Relaxed structures from a DFT study of these cases:
- O in place of one Ni atom 1.4 Å below the Al-terminated NiAl(100) surface
- O in place of one Ni atom 4.3 Å below the Al-terminated NiAl(100) surface

They can include metastable forms, forms that only their symmetry keeps from distorting, and reference structures, such as a clean host or a free molecule. Many lattices were held, and may come from another functional. Learned potentials proposed many of the starting structures, and made any amorphous part.

A slab (40 Al, 31 Ni and 1 O atoms), relaxed in rev-vdW-DF2 with the first 24 atoms held:
72
Lattice="8.1419 0 0 0 8.1419 0 0 0 25" pbc="T T F"
Al 2.035 0 5.5
Al 6.106 0 5.5
Al 0 2.035 5.5
Al 4.071 2.035 5.5
Al 2.035 4.071 5.5
Al 6.106 4.071 5.5
Al 0 6.106 5.5
Al 4.071 6.106 5.5
Ni 0 0 6.939
Ni 4.071 0 6.939
Ni 2.035 2.035 6.939
Ni 6.106 2.035 6.939
Ni 0 4.071 6.939
Ni 4.071 4.071 6.939
Ni 2.035 6.106 6.939
Ni 6.106 6.106 6.939
Al 2.035 0 8.379
Al 6.106 0 8.379
Al 0 2.035 8.379
Al 4.071 2.035 8.379
Al 2.035 4.071 8.379
Al 6.106 4.071 8.379
Al 0 6.106 8.379
Al 4.071 6.106 8.379
Ni 2.035 2.034 9.839
Ni 6.107 2.034 9.839
Ni 0 4.072 9.838
Ni 4.071 4.068 9.824
Ni 2.034 6.107 9.834
Ni 6.107 6.107 9.834
Ni 0 0.003 9.852
Ni 4.071 8.14 9.853
Al 0 2.04 11.268
Al 4.071 2.036 11.27
Al 2.038 4.071 11.256
Al 6.104 4.071 11.256
Al 0 6.113 11.266
Al 4.071 6.096 11.266
Al 2.031 8.14 11.273
Al 6.11 8.14 11.273
Ni 8.141 0.008 12.699
Ni 2.035 2.057 12.7
Ni 6.108 2.057 12.7
Ni 0 4.09 12.691
Ni 4.071 4.075 12.686
Ni 2.028 6.08 12.696
Ni 6.113 6.08 12.696
Ni 4.071 8.118 12.667
Al 4.072 2.05 14.138
Al 2.06 8.121 14.12
Al 6.082 8.121 14.12
Al 0 2.134 14.16
Al 2.053 4.083 14.161
Al 6.089 4.082 14.162
Al 8.141 6.05 14.195
Al 4.071 6.071 14.168
Ni 0 0.056 15.409
Ni 2.069 2.021 15.609
Ni 6.074 2.022 15.613
Ni 4.07 8.123 15.574
Ni 2.026 6.118 15.731
Ni 6.113 6.116 15.736
Ni 4.069 4.055 15.866
Al 1.642 4.054 16.842
Al 6.507 4.054 16.842
Al 2.073 0.046 17.029
Al 6.069 0.046 17.028
Al 0.002 1.833 16.971
Al 4.07 1.991 17.028
Al 4.068 6.127 17.03
Al 0 6.402 17.01
O 0.004 3.539 17.663

A slab (40 Al, 31 Ni and 1 O atoms), relaxed in rev-vdW-DF2 with the first 24 atoms held:
72
Lattice="8.1419 0 0 0 8.1419 0 0 0 25" pbc="T T F"
Al 2.035 0 5.5
Al 6.106 0 5.5
Al 0 2.035 5.5
Al 4.071 2.035 5.5
Al 2.035 4.071 5.5
Al 6.106 4.071 5.5
Al 0 6.106 5.5
Al 4.071 6.106 5.5
Ni 0 0 6.939
Ni 4.071 0 6.939
Ni 2.035 2.035 6.939
Ni 6.106 2.035 6.939
Ni 0 4.071 6.939
Ni 4.071 4.071 6.939
Ni 2.035 6.106 6.939
Ni 6.106 6.106 6.939
Al 2.035 0 8.379
Al 6.106 0 8.379
Al 0 2.035 8.379
Al 4.071 2.035 8.379
Al 2.035 4.071 8.379
Al 6.106 4.071 8.379
Al 0 6.106 8.379
Al 4.071 6.106 8.379
Ni 0 0.006 9.828
Ni 4.071 0.002 9.847
Ni 2.017 2.02 9.844
Ni 6.125 2.02 9.844
Ni 0 4.062 9.848
Ni 4.071 4.07 9.818
Ni 2.022 6.123 9.845
Ni 6.12 6.123 9.845
Al 4.071 2.029 11.235
Al 2.031 4.071 11.233
Al 6.111 4.071 11.233
Al 4.071 6.112 11.23
Al 2 0.001 11.295
Al 6.142 0.001 11.295
Al 0 1.993 11.31
Al 0 6.134 11.268
Ni 4.071 0.01 12.677
Ni 2.079 2.083 12.681
Ni 6.062 2.083 12.681
Ni 0 4.061 12.676
Ni 4.071 4.058 12.656
Ni 2.079 6.066 12.676
Ni 6.064 6.066 12.676
Al 0 6.229 14.011
O 0 0.014 14.105
Al 1.957 0.05 14.115
Al 6.185 0.05 14.115
Al 2.038 4.053 14.138
Al 6.104 4.053 14.138
Al 4.071 6.074 14.096
Al 0 2.039 14.191
Al 4.071 2.023 14.161
Ni 0 4.328 15.521
Ni 2.08 6.105 15.514
Ni 6.062 6.104 15.514
Ni 4.071 8.059 15.486
Ni 4.071 4.021 15.622
Ni 2.014 2.1 15.711
Ni 6.126 2.099 15.711
Ni -0.001 0.469 16.314
Al 0 6.301 16.86
Al 4.07 2.011 16.995
Al 2.069 4.194 17.022
Al 6.073 4.194 17.022
Al 4.071 6.089 17.013
Al 2.17 8.126 16.989
Al 5.971 8.125 16.989
Al 0 2.535 17.22

A slab (40 Al, 31 Ni and 1 O atoms), relaxed in rev-vdW-DF2 with the first 24 atoms held:
72
Lattice="8.1419 0 0 0 8.1419 0 0 0 25" pbc="T T F"
Al 2.035 0 5.5
Al 6.106 0 5.5
Al 0 2.035 5.5
Al 4.071 2.035 5.5
Al 2.035 4.071 5.5
Al 6.106 4.071 5.5
Al 0 6.106 5.5
Al 4.071 6.106 5.5
Ni 0 0 6.939
Ni 4.071 0 6.939
Ni 2.035 2.035 6.939
Ni 6.106 2.035 6.939
Ni 0 4.071 6.939
Ni 4.071 4.071 6.939
Ni 2.035 6.106 6.939
Ni 6.106 6.106 6.939
Al 2.035 0 8.379
Al 6.106 0 8.379
Al 0 2.035 8.379
Al 4.071 2.035 8.379
Al 2.035 4.071 8.379
Al 6.106 4.071 8.379
Al 0 6.106 8.379
Al 4.071 6.106 8.379
Ni 0 0 9.594
Ni 4.071 4.071 9.825
Ni 4.071 0 9.86
Ni 2.026 2.026 9.88
Ni 6.116 2.026 9.88
Ni 0 4.071 9.86
Ni 2.026 6.116 9.88
Ni 6.116 6.116 9.88
Al 1.984 0 11.335
Al 6.158 0 11.335
Al 0 1.984 11.335
Al 4.071 2.036 11.264
Al 2.036 4.071 11.264
Al 6.106 4.071 11.264
Al 4.071 6.106 11.264
Al 0 6.158 11.335
O 0 0 11.599
Ni 4.071 0 12.709
Ni 2.093 2.092 12.718
Ni 6.05 2.092 12.718
Ni 0 4.071 12.709
Ni 4.071 4.071 12.7
Ni 2.092 6.05 12.718
Ni 6.05 6.049 12.718
Al 2.015 0 14.142
Al 6.128 -0.001 14.141
Al 0.001 2.014 14.141
Al 0 6.128 14.141
Al 4.071 2.046 14.188
Al 2.046 4.071 14.188
Al 6.096 4.071 14.188
Al 4.071 6.096 14.188
Ni 0.001 0 15.649
Ni 4.072 0 15.638
Ni 2.022 2.021 15.635
Ni 6.122 2.02 15.634
Ni 0 4.07 15.638
Ni 2.02 6.121 15.635
Ni 6.121 6.12 15.635
Ni 4.071 4.071 15.753
Al 2.043 0 17.021
Al 0.001 2.042 17.021
Al 4.072 2.016 17.027
Al 2.016 4.071 17.028
Al 6.126 4.07 17.027
Al -0.001 6.099 17.021
Al 4.071 6.126 17.027
Al 6.101 8.141 17.021
